Relaxed structures from a DFT study of the reaction O-H* + O-GaMe2* → (O)2GaMe* + CH4 (later ligand exchange; following O-H* + GaMe3 → O-GaMe2* + CH4; the grafted Ga is bonded to one O and one OH of the surface) on amorphous SiO2 with 4.1 OH per nm²

They can include metastable forms and reference structures, such as a clean host or a free molecule. Learned potentials proposed many of the starting structures, and made any amorphous part.

A slab (C2GaH17O60Si29), relaxed in r2SCAN+rVV10 with the first 34 atoms held:
109
Lattice="12.0481 0 0 -0.1842 12.0409 0 0 0 25" pbc="T T F"
H 6.495 8.504 6
H 1.397 2.37 6.221
H 5.891 4.253 6.189
H 11.44 11.547 6.235
O 0.269 11.591 6.618
O 0.771 2.226 6.933
O 8.161 3.645 7.092
H 10.633 4.226 7.212
Si 6.606 3.958 7.436
Si 6.571 8.685 7.449
Si 0.771 0.764 7.654
O 7.192 10.182 7.744
H 2.94 4.14 7.884
Si 9.444 3.98 8.027
O 5.941 2.668 8.148
O 7.549 7.546 8.092
O 5.076 8.57 8.086
O 2.237 0.405 8.21
O 6.488 5.182 8.481
O 9.145 0.083 8.704
O 11.695 0.874 8.784
O 9.067 5.368 8.81
O 3.884 10.753 8.875
O 9.703 2.679 8.951
Si 7.654 6.183 8.968
Si 7.948 10.878 9.001
Si 3.326 0.06 9.347
Si 10.2 1.178 9.301
Si 4.285 9.267 9.312
O 8.806 9.659 9.647
O 2.968 8.441 9.835
O 6.863 11.426 10.101
O 5.329 9.28 10.562
O 2.308 11.819 10.685
Si 3.02 4.292 9.328
O 3.031 5.889 9.447
O 4.475 1.161 9.661
Si 5.369 2.512 9.67
O 4.386 3.741 9.991
O 1.808 3.592 10.149
O 7.323 6.416 10.538
Si 2.859 7.015 10.56
O 6.536 2.618 10.806
O 10.356 1.099 10.902
Si 9.182 9.46 11.219
O 1.412 6.768 11.254
O 10.666 9.986 11.505
O 11.735 3.278 11.562
O 4.132 7.028 11.575
Si 1.304 3.306 11.665
O 8.99 7.953 11.726
Si 7.106 11.503 11.699
O 9.049 3.182 11.782
Si 10.458 2.362 11.923
Si 4.962 8.398 11.911
O 7.977 0.864 12.031
Si 7.615 2.439 12.011
Si 7.647 7.065 11.98
Si 1.994 0.276 12.135
O 8.154 10.349 12.116
O 1.943 1.907 12.213
O 0.319 11.772 12.356
O 6.405 7.996 12.485
O 1.725 4.562 12.637
Si 1.204 6.108 12.724
O 5.851 11.358 12.712
Si 11.417 10.565 12.812
O 3.976 9.264 12.851
O 7.925 6.028 13.175
O 11.745 6.107 13.33
O 2.737 11.612 13.264
O 10.726 1.819 13.412
O 0.221 9.308 13.371
O 7.121 2.757 13.516
O 1.981 7.175 13.685
O 10.354 11.212 13.873
Si 3.351 10.273 13.95
H 7.812 10.169 14.145
Si 1.175 8.436 14.358
Si 5.902 11.332 14.356
Si 10.289 0.685 14.474
Si 8.253 6.429 14.739
O 9.744 7.116 14.732
O 8.735 0.952 14.804
Si 11.231 6.553 14.824
O 7.118 10.315 14.808
Si 7.382 1.871 14.881
O 2.281 9.482 14.883
O 4.537 10.725 14.931
O 6.211 0.755 14.968
O 7.196 7.426 15.348
O 0.178 7.712 15.415
O 8.418 5.041 15.595
O 11.239 0.91 15.765
O 11.173 5.261 15.819
H 11.931 4.687 15.941
H 9.334 4.85 15.851
H 9.748 9.573 16.017
H 7.584 3.703 16.08
O 7.297 2.771 16.191
H 11.226 0.253 16.464
Ga 7.316 8.908 16.455
H 4.816 8.75 16.892
C 9.146 9.43 16.916
C 5.662 9.156 17.445
H 9.641 8.674 17.528
H 9.122 10.363 17.486
H 5.466 10.208 17.657
H 5.734 8.631 18.4

A slab (C2GaH17O60Si29), relaxed in r2SCAN+rVV10 with the first 34 atoms held:
109
Lattice="12.0481 0 0 -0.1842 12.0409 0 0 0 25" pbc="T T F"
H 6.495 8.504 6
H 1.397 2.37 6.221
H 5.891 4.253 6.189
H 11.44 11.547 6.235
O 0.269 11.591 6.618
O 0.771 2.226 6.933
O 8.161 3.645 7.092
H 10.633 4.226 7.212
Si 6.606 3.958 7.436
Si 6.571 8.685 7.449
Si 0.771 0.764 7.654
O 7.192 10.182 7.744
H 2.94 4.14 7.884
Si 9.444 3.98 8.027
O 5.941 2.668 8.148
O 7.549 7.546 8.092
O 5.076 8.57 8.086
O 2.237 0.405 8.21
O 6.488 5.182 8.481
O 9.145 0.083 8.704
O 11.695 0.874 8.784
O 9.067 5.368 8.81
O 3.884 10.753 8.875
O 9.703 2.679 8.951
Si 7.654 6.183 8.968
Si 7.948 10.878 9.001
Si 3.326 0.06 9.347
Si 10.2 1.178 9.301
Si 4.285 9.267 9.312
O 8.806 9.659 9.647
O 2.968 8.441 9.835
O 6.863 11.426 10.101
O 5.329 9.28 10.562
O 2.308 11.819 10.685
Si 3.021 4.292 9.328
O 3.035 5.89 9.445
O 4.475 1.161 9.661
Si 5.37 2.512 9.67
O 4.386 3.741 9.992
O 1.808 3.593 10.149
O 7.324 6.415 10.538
Si 2.86 7.014 10.559
O 6.537 2.617 10.806
O 10.355 1.099 10.902
O 1.412 6.764 11.25
Si 9.181 9.461 11.22
O 10.663 9.987 11.507
O 11.736 3.278 11.561
O 4.132 7.029 11.576
Si 1.305 3.306 11.665
O 8.99 7.953 11.726
Si 7.104 11.504 11.699
O 9.05 3.182 11.782
Si 10.458 2.362 11.922
Si 4.963 8.398 11.912
O 7.978 0.864 12.032
Si 7.615 2.439 12.01
Si 7.648 7.064 11.981
Si 1.992 0.275 12.135
O 8.15 10.347 12.116
O 1.944 1.907 12.213
O 0.317 11.773 12.355
O 6.406 7.995 12.485
O 1.725 4.561 12.637
Si 1.203 6.108 12.721
O 5.847 11.363 12.711
Si 11.415 10.567 12.814
O 3.979 9.264 12.854
O 7.927 6.027 13.176
O 11.743 6.105 13.324
O 2.734 11.61 13.263
O 10.726 1.821 13.412
O 0.219 9.31 13.374
O 7.121 2.76 13.515
O 1.979 7.175 13.681
O 10.353 11.216 13.874
Si 3.349 10.272 13.951
H 7.801 10.165 14.14
Si 1.173 8.435 14.358
Si 5.897 11.336 14.355
Si 10.286 0.688 14.475
Si 8.253 6.432 14.741
O 9.746 7.116 14.736
O 8.731 0.952 14.804
Si 11.231 6.548 14.82
O 7.112 10.319 14.807
Si 7.379 1.874 14.88
O 2.281 9.478 14.883
O 4.533 10.73 14.931
O 6.206 0.76 14.966
O 7.196 7.431 15.344
O 0.177 7.706 15.413
O 8.414 5.046 15.602
O 11.231 0.922 15.768
O 11.175 5.249 15.808
H 11.911 4.637 15.872
H 9.332 4.852 15.851
H 9.736 9.569 16.026
H 7.584 3.705 16.081
O 7.3 2.772 16.191
H 11.147 0.32 16.509
Ga 7.302 8.913 16.454
H 4.804 8.719 16.877
C 9.122 9.459 16.922
C 5.641 9.135 17.436
H 9.083 10.415 17.451
H 9.613 8.733 17.572
H 5.428 10.182 17.654
H 5.715 8.605 18.389

A slab (C2GaH17O60Si29), relaxed in r2SCAN+rVV10 with the first 34 atoms held:
109
Lattice="12.0481 0 0 -0.1842 12.0409 0 0 0 25" pbc="T T F"
H 6.495 8.504 6
H 1.397 2.37 6.221
H 5.891 4.253 6.189
H 11.44 11.547 6.236
O 0.269 11.59 6.618
O 0.771 2.226 6.933
O 8.161 3.645 7.092
H 10.634 4.226 7.212
Si 6.606 3.958 7.436
Si 6.571 8.685 7.449
Si 0.771 0.764 7.654
O 7.192 10.182 7.744
H 2.94 4.14 7.884
Si 9.444 3.98 8.027
O 5.941 2.668 8.148
O 7.549 7.546 8.092
O 5.076 8.57 8.086
O 2.237 0.405 8.21
O 6.488 5.182 8.481
O 9.145 0.083 8.704
O 11.695 0.874 8.784
O 9.067 5.368 8.81
O 3.884 10.753 8.875
O 9.703 2.679 8.951
Si 7.654 6.183 8.968
Si 7.948 10.878 9
Si 3.326 0.06 9.346
Si 10.2 1.178 9.301
Si 4.285 9.267 9.312
O 8.806 9.659 9.647
O 2.968 8.441 9.835
O 6.863 11.426 10.101
O 5.329 9.28 10.562
O 2.308 11.819 10.685
Si 3.018 4.293 9.329
O 3.016 5.89 9.453
O 4.471 1.165 9.66
Si 5.37 2.515 9.673
O 4.387 3.748 9.988
O 1.811 3.591 10.158
O 7.324 6.41 10.54
Si 2.855 7.017 10.566
O 6.527 2.627 10.818
O 10.355 1.092 10.901
Si 9.196 9.478 11.216
O 1.41 6.776 11.271
O 10.684 9.988 11.511
O 11.731 3.274 11.55
O 4.136 7.026 11.573
Si 1.299 3.303 11.669
O 9 7.962 11.708
Si 7.106 11.495 11.705
O 9.046 3.183 11.767
Si 10.451 2.362 11.911
Si 4.956 8.402 11.909
O 7.969 0.864 12.027
Si 7.612 2.437 12.018
Si 7.652 7.093 11.96
Si 2.009 0.273 12.143
O 8.178 10.365 12.103
O 1.944 1.907 12.221
O 0.337 11.766 12.376
O 6.404 8.005 12.482
O 1.691 4.562 12.65
Si 1.184 6.113 12.736
O 5.856 11.333 12.718
O 3.962 9.252 12.85
Si 11.43 10.56 12.824
O 7.936 6.095 13.199
O 11.714 6.135 13.332
O 2.76 11.614 13.272
O 10.72 1.828 13.405
O 0.222 9.296 13.385
O 7.163 2.765 13.533
O 1.97 7.16 13.71
O 10.381 11.215 13.897
Si 3.368 10.269 13.96
H 5.451 4.699 14.388
Si 1.178 8.432 14.377
Si 5.936 11.322 14.372
Si 10.299 0.696 14.471
H 8.026 10.553 14.58
Si 8.218 6.605 14.727
O 9.72 7.229 14.75
O 8.734 0.883 14.79
Si 11.189 6.588 14.82
O 6.201 0.775 14.926
Si 7.41 1.865 14.905
O 2.287 9.481 14.889
O 7.133 10.325 14.866
O 4.573 10.683 14.934
H 7.065 8.543 15.099
O 7.126 7.598 15.329
C 5.118 4.768 15.425
O 0.167 7.708 15.43
H 4.291 4.066 15.555
H 4.743 5.776 15.607
O 8.202 5.311 15.735
O 11.241 0.975 15.759
H 11.7 4.588 15.778
O 11.029 5.274 15.777
H 9.061 4.895 15.915
O 7.461 2.745 16.202
H 11.066 0.501 16.573
Ga 6.575 4.324 16.649
C 6.869 4.712 18.53
H 6.733 5.774 18.737
H 7.882 4.427 18.816
H 6.173 4.154 19.159

A slab (C2GaH17O60Si29), relaxed in r2SCAN+rVV10 with the first 34 atoms held:
109
Lattice="12.0481 0 0 -0.1842 12.0409 0 0 0 25" pbc="T T F"
H 6.495 8.504 6
H 1.397 2.37 6.221
H 5.891 4.253 6.189
H 11.44 11.547 6.235
O 0.269 11.591 6.618
O 0.771 2.226 6.933
O 8.161 3.645 7.092
H 10.633 4.226 7.212
Si 6.606 3.958 7.436
Si 6.571 8.685 7.449
Si 0.771 0.764 7.654
O 7.192 10.182 7.744
H 2.94 4.14 7.884
Si 9.444 3.98 8.027
O 5.941 2.668 8.148
O 7.549 7.546 8.092
O 5.076 8.57 8.086
O 2.237 0.405 8.21
O 6.488 5.182 8.481
O 9.145 0.083 8.704
O 11.695 0.874 8.784
O 9.067 5.368 8.81
O 3.884 10.753 8.875
O 9.703 2.679 8.951
Si 7.654 6.183 8.968
Si 7.948 10.878 9.001
Si 3.326 0.06 9.347
Si 10.2 1.178 9.301
Si 4.285 9.267 9.312
O 8.806 9.659 9.647
O 2.968 8.441 9.835
O 6.863 11.426 10.101
O 5.329 9.28 10.562
O 2.308 11.819 10.685
Si 3.027 4.283 9.324
O 3.035 5.881 9.444
O 4.475 1.16 9.66
Si 5.37 2.51 9.666
O 4.395 3.743 9.994
O 1.821 3.551 10.124
O 7.344 6.412 10.544
Si 2.853 7.011 10.551
O 6.549 2.611 10.786
O 10.357 1.102 10.903
O 1.398 6.763 11.223
Si 9.163 9.484 11.226
O 11.76 3.266 11.549
O 10.626 10.051 11.517
Si 1.33 3.286 11.649
O 4.122 7.025 11.573
O 9.013 7.97 11.71
Si 7.081 11.524 11.699
O 9.061 3.191 11.759
Si 10.47 2.372 11.913
Si 4.973 8.38 11.911
O 7.987 0.869 12.034
Si 7.629 2.447 11.986
Si 7.694 7.062 11.983
Si 1.986 0.262 12.136
O 8.087 10.331 12.119
O 1.967 1.895 12.219
O 0.298 11.8 12.353
O 6.406 7.937 12.497
O 1.773 4.555 12.585
Si 1.183 6.077 12.681
O 5.804 11.437 12.699
Si 11.384 10.607 12.829
O 4.027 9.237 12.901
O 8.066 6.036 13.166
O 11.716 6.016 13.258
O 2.7 11.553 13.257
O 10.716 1.861 13.417
O 0.168 9.343 13.391
O 7.116 2.795 13.479
O 1.91 7.165 13.66
O 10.334 11.268 13.888
H 7.63 10.094 13.995
Si 3.321 10.231 13.971
Si 5.843 11.421 14.345
Si 1.077 8.399 14.351
Si 10.27 0.735 14.487
Si 8.404 6.469 14.719
O 7.103 10.433 14.745
O 8.716 1.004 14.815
Si 7.382 1.942 14.86
Si 11.457 6.167 14.884
O 8.265 8.035 14.905
O 2.238 9.415 14.875
O 4.495 10.776 14.937
O 6.188 0.838 14.979
O 9.889 5.955 15.123
O 0.024 7.633 15.335
H -0.055 4.165 15.745
O 0.259 5.072 15.716
O 7.421 5.594 15.714
O 11.212 0.98 15.781
H 6.525 5.929 15.809
H 7.422 3.879 15.995
O 7.387 2.911 16.124
H 5.346 8.121 16.186
Ga 7.673 9.135 16.29
H 9.982 10.134 16.35
H 11.09 0.402 16.538
C 5.974 8.492 17
C 9.155 10.142 17.063
H 8.843 11.171 17.256
H 5.418 9.281 17.508
H 6.134 7.685 17.718
H 9.503 9.71 18.002

A slab (CGaH13O60Si29), relaxed in r2SCAN+rVV10 with the first 34 atoms held:
104
Lattice="12.0481 0 0 -0.1842 12.0409 0 0 0 25" pbc="T T F"
H 6.495 8.504 6
H 1.397 2.37 6.221
H 5.891 4.253 6.189
H 11.44 11.547 6.235
O 0.269 11.591 6.618
O 0.771 2.226 6.933
O 8.161 3.645 7.092
H 10.633 4.226 7.212
Si 6.606 3.958 7.436
Si 6.571 8.685 7.449
Si 0.771 0.764 7.654
O 7.192 10.182 7.744
H 2.94 4.14 7.884
Si 9.444 3.98 8.027
O 5.941 2.668 8.148
O 7.549 7.546 8.092
O 5.076 8.57 8.086
O 2.237 0.405 8.21
O 6.488 5.182 8.481
O 9.145 0.083 8.704
O 11.695 0.874 8.784
O 9.067 5.368 8.81
O 3.884 10.753 8.875
O 9.703 2.679 8.951
Si 7.654 6.183 8.968
Si 7.948 10.878 9.001
Si 3.326 0.06 9.347
Si 10.2 1.178 9.301
Si 4.285 9.267 9.312
O 8.806 9.659 9.647
O 2.968 8.441 9.835
O 6.863 11.426 10.101
O 5.329 9.28 10.562
O 2.308 11.819 10.685
Si 3.032 4.288 9.322
O 3.048 5.885 9.441
O 4.471 1.161 9.66
Si 5.368 2.508 9.662
O 4.393 3.741 9.995
O 1.82 3.568 10.126
O 7.337 6.409 10.537
Si 2.863 7.012 10.549
O 6.553 2.618 10.77
O 10.358 1.094 10.902
O 1.403 6.759 11.213
Si 9.176 9.49 11.219
O 11.759 3.27 11.545
O 10.646 10.049 11.528
Si 1.329 3.291 11.645
O 4.124 7.03 11.579
O 9.063 3.191 11.736
O 9.029 7.965 11.68
Si 7.086 11.504 11.722
Si 10.466 2.374 11.895
Si 4.982 8.387 11.916
Si 7.627 2.453 11.971
Si 7.706 7.07 11.962
Si 1.991 0.264 12.138
O 7.966 0.876 12.05
O 8.133 10.345 12.105
O 1.963 1.899 12.215
O 0.297 11.811 12.387
O 6.413 7.919 12.492
O 1.758 4.557 12.597
Si 1.182 6.086 12.671
Si 11.378 10.62 12.844
O 5.842 11.383 12.751
O 4.03 9.234 12.907
O 8.102 6.017 13.123
O 11.712 6.03 13.251
O 2.708 11.557 13.252
O 10.713 1.859 13.402
O 0.133 9.356 13.444
O 7.124 2.867 13.451
O 1.901 7.178 13.651
O 10.311 11.277 13.922
Si 3.352 10.249 13.976
Si 1.09 8.416 14.361
Si 5.901 11.419 14.416
Si 10.235 0.768 14.488
Si 8.46 6.493 14.649
O 8.382 8.079 14.682
O 8.704 1.105 14.842
Si 7.332 2.004 14.832
O 6.138 0.919 14.91
Si 11.485 6.175 14.878
O 2.251 9.429 14.869
O 7.116 10.581 14.978
O 4.504 10.793 14.95
O 9.914 5.977 15.144
O 0.046 7.634 15.355
H 0.165 4.14 15.466
H 6.493 5.937 15.533
Ga 8.52 9.657 15.497
O 0.295 5.065 15.686
O 7.423 5.74 15.677
O 11.155 0.885 15.821
H 7.405 3.95 15.962
O 7.33 2.988 16.095
H 10.847 1.48 16.508
H 10.633 9.393 16.789
C 9.718 9.959 16.962
H 9.956 11.012 17.077
H 9.243 9.592 17.874

A slab (CGaH13O60Si29), relaxed in r2SCAN+rVV10 with the first 34 atoms held:
104
Lattice="12.0481 0 0 -0.1842 12.0409 0 0 0 25" pbc="T T F"
H 6.495 8.504 6
H 1.397 2.37 6.221
H 5.891 4.253 6.189
H 11.44 11.547 6.235
O 0.269 11.591 6.618
O 0.771 2.226 6.933
O 8.161 3.645 7.092
H 10.633 4.226 7.212
Si 6.606 3.958 7.436
Si 6.571 8.685 7.449
Si 0.771 0.764 7.654
O 7.192 10.182 7.744
H 2.94 4.14 7.884
Si 9.444 3.98 8.027
O 5.941 2.668 8.148
O 7.549 7.546 8.092
O 5.076 8.57 8.086
O 2.237 0.405 8.21
O 6.488 5.182 8.481
O 9.145 0.083 8.704
O 11.695 0.874 8.784
O 9.067 5.368 8.81
O 3.884 10.753 8.875
O 9.703 2.679 8.951
Si 7.654 6.183 8.968
Si 7.948 10.878 9.001
Si 3.326 0.06 9.347
Si 10.2 1.178 9.301
Si 4.285 9.267 9.312
O 8.806 9.659 9.647
O 2.968 8.441 9.835
O 6.863 11.426 10.101
O 5.329 9.28 10.562
O 2.308 11.819 10.685
Si 3.028 4.281 9.322
O 3.058 5.88 9.445
O 4.477 1.158 9.659
Si 5.374 2.507 9.671
O 4.39 3.736 9.996
O 1.81 3.56 10.114
O 7.298 6.444 10.53
Si 2.865 7.009 10.547
O 6.539 2.627 10.807
O 10.35 1.099 10.901
O 1.41 6.758 11.214
Si 9.154 9.492 11.227
O 11.751 3.269 11.55
O 10.628 10.028 11.514
Si 1.32 3.285 11.638
O 4.133 7.035 11.579
O 9.004 7.967 11.707
Si 7.068 11.509 11.719
O 9.057 3.188 11.757
Si 10.463 2.365 11.913
Si 4.966 8.399 11.916
O 7.963 0.869 12.043
Si 7.625 2.445 12.004
Si 7.692 7.064 11.963
Si 1.955 0.263 12.119
O 8.088 10.33 12.1
O 1.951 1.894 12.207
O 0.268 11.799 12.309
O 1.784 4.547 12.575
O 6.4 7.937 12.556
Si 1.196 6.067 12.667
O 5.79 11.421 12.715
Si 11.385 10.594 12.818
O 4.031 9.241 12.924
O 8.065 5.968 13.084
O 11.726 5.999 13.235
O 2.641 11.541 13.244
O 10.71 1.847 13.413
O 0.185 9.328 13.362
O 7.158 2.82 13.514
O 1.917 7.149 13.657
O 10.376 11.252 13.908
Si 3.286 10.25 13.971
Si 1.073 8.386 14.337
Si 5.835 11.404 14.382
Si 10.269 0.714 14.48
Si 8.437 6.301 14.65
O 8.711 0.951 14.795
O 6.158 0.86 14.942
Si 7.392 1.9 14.868
Si 11.488 6.133 14.863
O 8.277 7.868 14.908
O 2.224 9.402 14.875
O 6.984 10.407 14.871
O 4.416 10.842 14.939
H 4.605 7.219 15.048
H 6.571 5.202 15.119
O 9.921 5.865 15.094
Ga 6.685 8.664 15.096
O 0.017 7.61 15.314
O 7.41 5.389 15.551
H 0.024 4.133 15.695
O 0.309 5.05 15.69
O 11.197 1.012 15.778
C 5.141 7.764 15.827
H 7.58 3.757 16.107
O 7.416 2.802 16.187
H 4.458 8.484 16.273
H 11.006 0.548 16.595
H 5.475 7.057 16.585

A slab (CGaH13O60Si29), relaxed in r2SCAN+rVV10 with the first 34 atoms held:
104
Lattice="12.0481 0 0 -0.1842 12.0409 0 0 0 25" pbc="T T F"
H 6.495 8.504 6
H 1.397 2.37 6.221
H 5.891 4.253 6.189
H 11.44 11.547 6.235
O 0.269 11.591 6.618
O 0.771 2.226 6.933
O 8.161 3.645 7.092
H 10.633 4.226 7.212
Si 6.606 3.958 7.436
Si 6.571 8.685 7.449
Si 0.771 0.764 7.654
O 7.192 10.182 7.744
H 2.94 4.14 7.884
Si 9.444 3.98 8.027
O 5.941 2.668 8.148
O 7.549 7.546 8.092
O 5.076 8.57 8.086
O 2.237 0.405 8.21
O 6.488 5.182 8.481
O 9.145 0.083 8.704
O 11.695 0.874 8.784
O 9.067 5.368 8.81
O 3.884 10.753 8.875
O 9.703 2.679 8.951
Si 7.654 6.183 8.968
Si 7.948 10.878 9.001
Si 3.326 0.06 9.347
Si 10.2 1.178 9.301
Si 4.285 9.267 9.312
O 8.806 9.659 9.647
O 2.968 8.441 9.835
O 6.863 11.426 10.101
O 5.329 9.28 10.562
O 2.308 11.819 10.685
Si 3.034 4.284 9.322
O 3.077 5.883 9.441
O 4.477 1.156 9.656
Si 5.373 2.503 9.667
O 4.391 3.731 9.998
O 1.809 3.576 10.114
O 7.308 6.431 10.542
Si 2.87 7.009 10.544
O 6.55 2.617 10.785
O 10.361 1.105 10.9
O 1.413 6.753 11.201
Si 9.143 9.487 11.231
O 10.614 10.031 11.519
Si 1.321 3.297 11.637
O 11.752 3.282 11.551
O 4.13 7.042 11.585
O 9.061 3.196 11.739
O 8.996 7.962 11.719
Si 7.069 11.516 11.718
Si 10.466 2.375 11.908
Si 4.965 8.404 11.919
O 7.987 0.868 12.028
Si 7.634 2.443 11.981
Si 7.687 7.053 11.98
Si 1.948 0.273 12.112
O 8.071 10.321 12.102
O 1.948 1.903 12.2
O 0.259 11.811 12.3
O 1.785 4.555 12.58
O 6.399 7.942 12.564
Si 1.203 6.078 12.662
O 5.785 11.459 12.708
Si 11.376 10.609 12.816
O 4.043 9.26 12.928
O 8.051 5.985 13.138
O 11.734 6.017 13.231
O 2.632 11.555 13.239
O 10.702 1.863 13.412
O 0.184 9.349 13.363
O 7.151 2.819 13.477
O 1.921 7.173 13.64
O 10.366 11.27 13.902
Si 3.289 10.271 13.966
Si 1.081 8.408 14.328
Si 5.826 11.441 14.375
Si 10.256 0.731 14.479
Si 8.444 6.361 14.682
O 8.699 0.969 14.801
Si 7.386 1.93 14.844
O 6.151 0.892 14.946
Si 11.507 6.159 14.858
O 8.284 7.928 14.938
O 2.231 9.421 14.87
O 6.974 10.439 14.856
O 4.409 10.877 14.934
O 9.939 5.921 15.095
H 4.713 7.085 15.095
Ga 6.665 8.696 15.055
O 0.038 7.631 15.315
H 0.066 4.148 15.65
O 7.397 5.505 15.625
O 0.324 5.073 15.686
O 11.185 1.02 15.779
C 5.131 7.797 15.808
H 7.39 3.85 15.909
O 7.443 2.897 16.114
H 4.367 8.514 16.096
H 7.383 5.793 16.542
H 10.954 0.596 16.606
H 5.44 7.239 16.692

A slab (CGaH13O60Si29), relaxed in r2SCAN+rVV10 with the first 34 atoms held:
104
Lattice="12.0481 0 0 -0.1842 12.0409 0 0 0 25" pbc="T T F"
H 6.495 8.504 6
H 1.397 2.37 6.221
H 5.891 4.253 6.189
H 11.44 11.547 6.236
O 0.269 11.59 6.618
O 0.771 2.226 6.933
O 8.161 3.645 7.092
H 10.634 4.226 7.212
Si 6.606 3.958 7.436
Si 6.571 8.685 7.449
Si 0.771 0.764 7.654
O 7.192 10.182 7.744
H 2.94 4.14 7.884
Si 9.444 3.98 8.027
O 5.941 2.668 8.148
O 7.549 7.546 8.092
O 5.076 8.57 8.086
O 2.237 0.405 8.21
O 6.488 5.182 8.481
O 9.145 0.083 8.704
O 11.695 0.874 8.784
O 9.067 5.368 8.81
O 3.884 10.753 8.875
O 9.703 2.679 8.951
Si 7.654 6.183 8.968
Si 7.948 10.878 9
Si 3.326 0.06 9.346
Si 10.2 1.178 9.301
Si 4.285 9.267 9.312
O 8.806 9.659 9.647
O 2.968 8.441 9.835
O 6.863 11.426 10.101
O 5.329 9.28 10.562
O 2.308 11.819 10.685
Si 3.032 4.287 9.323
O 3.05 5.884 9.443
O 4.472 1.161 9.66
Si 5.369 2.508 9.663
O 4.393 3.74 9.996
O 1.819 3.567 10.126
O 7.338 6.408 10.538
Si 2.864 7.012 10.551
O 6.554 2.615 10.771
O 10.36 1.095 10.902
O 1.404 6.759 11.215
Si 9.177 9.489 11.217
O 11.76 3.269 11.549
O 10.648 10.047 11.522
Si 1.331 3.291 11.647
O 4.125 7.031 11.58
O 9.065 3.191 11.737
O 9.031 7.964 11.675
Si 7.087 11.503 11.722
Si 10.468 2.373 11.897
Si 4.983 8.387 11.918
Si 7.629 2.451 11.971
Si 7.708 7.07 11.962
Si 1.99 0.264 12.138
O 7.97 0.874 12.05
O 8.133 10.344 12.104
O 1.964 1.898 12.215
O 0.295 11.812 12.386
O 6.415 7.92 12.494
O 1.764 4.557 12.597
Si 1.186 6.086 12.674
O 5.841 11.389 12.75
Si 11.376 10.619 12.838
O 4.033 9.235 12.91
O 8.106 6.024 13.128
O 11.717 6.026 13.257
O 2.706 11.556 13.251
O 10.712 1.856 13.404
O 0.132 9.358 13.445
O 7.127 2.862 13.452
O 1.903 7.18 13.653
O 10.3 11.274 13.909
Si 3.351 10.25 13.976
Si 1.089 8.417 14.361
Si 5.901 11.418 14.415
Si 10.235 0.764 14.488
Si 8.478 6.503 14.65
O 8.446 8.093 14.675
Si 7.336 2.003 14.835
O 6.145 0.916 14.918
O 8.708 1.102 14.854
Si 11.492 6.173 14.885
O 2.25 9.43 14.87
O 4.501 10.8 14.95
O 7.109 10.563 14.967
O 9.922 5.96 15.148
O 0.046 7.635 15.356
H 0.148 4.142 15.515
H 6.5 5.967 15.527
Ga 8.542 9.678 15.48
O 0.308 5.07 15.697
O 7.428 5.772 15.681
O 11.165 0.867 15.814
H 7.407 3.955 15.958
O 7.332 2.994 16.093
H 10.823 1.376 16.551
H 10.729 10.16 16.613
C 9.704 10.054 16.96
H 9.397 10.968 17.464
H 9.655 9.217 17.658

A slab (CGaH13O60Si29), relaxed in r2SCAN+rVV10 with the first 34 atoms held:
104
Lattice="12.0481 0 0 -0.1842 12.0409 0 0 0 25" pbc="T T F"
H 6.495 8.504 6
H 1.397 2.37 6.221
H 5.891 4.253 6.189
H 11.44 11.547 6.235
O 0.269 11.591 6.618
O 0.771 2.226 6.933
O 8.161 3.645 7.092
H 10.633 4.226 7.212
Si 6.606 3.958 7.436
Si 6.571 8.685 7.449
Si 0.771 0.764 7.654
O 7.192 10.182 7.744
H 2.94 4.14 7.884
Si 9.444 3.98 8.027
O 5.941 2.668 8.148
O 7.549 7.546 8.092
O 5.076 8.57 8.086
O 2.237 0.405 8.21
O 6.488 5.182 8.481
O 9.145 0.083 8.704
O 11.695 0.874 8.784
O 9.067 5.368 8.81
O 3.884 10.753 8.875
O 9.703 2.679 8.951
Si 7.654 6.183 8.968
Si 7.948 10.878 9.001
Si 3.326 0.06 9.347
Si 10.2 1.178 9.301
Si 4.285 9.267 9.312
O 8.806 9.659 9.647
O 2.968 8.441 9.835
O 6.863 11.426 10.101
O 5.329 9.28 10.562
O 2.308 11.819 10.685
Si 3.028 4.281 9.322
O 3.056 5.88 9.444
O 4.477 1.158 9.659
Si 5.374 2.507 9.672
O 4.389 3.736 9.996
O 1.809 3.56 10.114
O 7.298 6.446 10.53
Si 2.865 7.009 10.547
O 6.538 2.629 10.81
O 10.349 1.099 10.902
O 1.411 6.758 11.216
Si 9.156 9.493 11.226
O 11.75 3.269 11.55
O 10.632 10.027 11.508
Si 1.32 3.285 11.638
O 4.134 7.034 11.577
O 9.005 7.968 11.707
Si 7.069 11.507 11.72
O 9.056 3.187 11.76
Si 10.462 2.365 11.914
Si 4.966 8.399 11.916
O 7.959 0.869 12.046
Si 7.624 2.445 12.007
Si 7.693 7.065 11.961
Si 1.956 0.263 12.119
O 8.094 10.332 12.1
O 1.951 1.894 12.207
O 0.27 11.798 12.309
O 1.784 4.546 12.576
O 6.401 7.937 12.556
Si 1.197 6.067 12.669
O 5.791 11.413 12.715
Si 11.388 10.59 12.814
O 4.028 9.24 12.923
O 8.068 5.968 13.08
O 11.727 5.999 13.235
O 2.643 11.543 13.245
O 10.711 1.846 13.413
O 0.188 9.324 13.356
O 7.161 2.818 13.521
O 1.918 7.147 13.66
O 10.376 11.243 13.904
Si 3.287 10.249 13.971
Si 1.073 8.386 14.336
Si 5.839 11.395 14.382
Si 10.276 0.707 14.477
Si 8.435 6.292 14.648
O 8.72 0.948 14.796
O 6.165 0.851 14.941
Si 7.398 1.891 14.872
Si 11.488 6.135 14.863
O 8.271 7.856 14.921
O 2.221 9.405 14.875
O 6.986 10.397 14.873
O 4.418 10.837 14.939
H 6.607 5.116 15.049
H 4.581 7.246 15.047
O 9.922 5.862 15.093
Ga 6.681 8.656 15.108
O 0.015 7.612 15.313
O 7.402 5.37 15.53
H 0.029 4.136 15.698
O 0.312 5.055 15.69
O 11.215 0.999 15.768
C 5.133 7.763 15.835
H 7.587 3.742 16.126
O 7.413 2.788 16.195
H 4.465 8.482 16.306
H 11.111 0.45 16.546
H 5.464 7.029 16.569
